Relaxed structures from a DFT study of CO2 adsorbed on bare Si0.5Ge0.5(100), with buckled dimers (p(2×2))

They can include metastable forms and reference structures, such as a clean host or a free molecule. Learned potentials proposed many of the starting structures, and made any amorphous part.

A slab (CGe28H16O2Si28), relaxed in r2SCAN+rVV10 with the first 32 atoms held:
75
Lattice="11.0667 0 0 0 11.0667 0 0 0 27" pbc="T T F"
H 3.598 0.842 5.015
H 9.121 0.841 5.006
H 4.704 1.916 5.021
H 10.257 1.954 5.036
H 0.807 3.582 5.037
H 6.372 3.599 5.017
H 1.93 4.685 5.029
H 7.483 4.721 5.046
H 9.133 6.326 5.044
H 3.584 6.371 5
H 4.724 7.489 5.036
H 10.237 7.505 5.044
H 0.831 9.102 5.049
H 6.342 9.119 5.042
H 1.928 10.234 5.017
H 7.467 10.225 5.018
Ge 2.767 0 5.959
Ge 8.3 0 5.959
Si 0 2.767 5.959
Ge 5.533 2.767 5.959
Ge 2.767 5.533 5.959
Si 8.3 5.533 5.959
Si 0 8.3 5.959
Si 5.533 8.3 5.959
Si 1.383 1.383 7.343
Ge 6.917 1.383 7.343
Si 4.15 4.15 7.343
Ge 9.683 4.15 7.343
Si 1.383 6.917 7.343
Si 6.917 6.917 7.343
Ge 4.15 9.683 7.343
Ge 9.683 9.683 7.343
Si 2.71 2.829 8.671
Si 0.043 5.525 8.701
Ge 5.546 5.516 8.724
Ge 2.772 8.252 8.741
Si 8.242 8.327 8.686
Si 5.538 11.063 8.719
Ge 0.007 0.03 8.764
Ge 8.349 2.715 8.787
Ge 4.096 1.41 9.982
Ge 9.643 6.916 9.971
Si 1.417 9.678 10.046
Si 1.351 4.145 10.138
Si 6.954 4.135 10.057
Si 9.732 1.378 10.24
Ge 4.185 6.899 10.229
Ge 6.889 9.687 10.176
Si 8.281 5.541 11.348
Ge 5.541 2.772 11.412
Ge 11.055 8.317 11.388
Si 2.763 11.056 11.35
Si 0.042 2.765 11.577
Ge 2.732 5.488 11.625
Si 5.541 8.306 11.64
Ge 8.344 11.052 11.655
Si 1.487 1.332 12.839
Si 7.024 6.877 12.846
Si 4.054 9.742 12.837
Ge 9.61 4.197 12.869
Ge 6.985 1.523 13.037
Ge 4.068 3.986 13.048
Ge 1.451 7.075 13.013
Si 9.642 9.509 12.985
Si 0.644 10.364 13.604
Si 4.862 0.697 13.655
Si 6.186 4.845 13.655
Si 10.393 6.294 13.657
Ge 3.116 2.186 14.535
Ge 7.902 3.319 14.549
Ge 8.667 7.812 14.477
Ge 2.39 8.884 14.481
O 5.35 7.225 16.084
C 5.532 8.371 16.09
O 5.713 9.518 16.101

A slab (Ge28H16Si28), relaxed in r2SCAN+rVV10 with the first 32 atoms held:
72
Lattice="11.0667 0 0 0 11.0667 0 0 0 27" pbc="T T F"
H 3.598 0.842 5.015
H 9.121 0.841 5.006
H 4.704 1.916 5.021
H 10.257 1.954 5.036
H 0.807 3.582 5.037
H 6.372 3.599 5.017
H 1.93 4.685 5.029
H 7.483 4.721 5.046
H 9.133 6.326 5.044
H 3.584 6.371 5
H 4.724 7.489 5.036
H 10.237 7.505 5.044
H 0.831 9.102 5.049
H 6.342 9.119 5.042
H 1.928 10.234 5.017
H 7.467 10.225 5.018
Ge 2.767 0 5.959
Ge 8.3 0 5.959
Si 0 2.767 5.959
Ge 5.533 2.767 5.959
Ge 2.767 5.533 5.959
Si 8.3 5.533 5.959
Si 0 8.3 5.959
Si 5.533 8.3 5.959
Si 1.383 1.383 7.343
Ge 6.917 1.383 7.343
Si 4.15 4.15 7.343
Ge 9.683 4.15 7.343
Si 1.383 6.917 7.343
Si 6.917 6.917 7.343
Ge 4.15 9.683 7.343
Ge 9.683 9.683 7.343
Si 2.71 2.827 8.672
Si 0.041 5.527 8.703
Ge 5.545 5.518 8.724
Ge 2.772 8.252 8.74
Si 8.241 8.326 8.687
Si 5.538 11.065 8.719
Ge 0.008 0.033 8.764
Ge 8.349 2.714 8.787
Ge 4.105 1.419 9.986
Ge 9.653 6.93 9.977
Si 1.432 9.692 10.043
Si 1.346 4.14 10.135
Si 6.968 4.152 10.054
Si 9.727 1.373 10.241
Ge 4.179 6.894 10.23
Ge 6.882 9.681 10.174
Ge 5.556 2.79 11.406
Si 8.291 5.554 11.358
Ge 0.004 8.338 11.388
Si 2.778 11.064 11.36
Si 0.037 2.758 11.575
Ge 2.719 5.484 11.623
Si 5.532 8.301 11.641
Ge 8.337 11.041 11.653
Si 1.47 1.312 12.836
Ge 9.6 4.176 12.877
Si 7.004 6.866 12.853
Si 4.04 9.714 12.858
Ge 6.961 1.503 13.023
Ge 4.045 3.973 13.045
Ge 1.426 7.065 13.007
Si 9.624 9.495 12.991
Si 4.835 0.679 13.646
Si 6.167 4.82 13.637
Si 0.626 10.341 13.608
Si 10.371 6.276 13.659
Ge 3.099 2.17 14.527
Ge 7.881 3.295 14.536
Ge 8.646 7.796 14.488
Ge 2.374 8.857 14.499
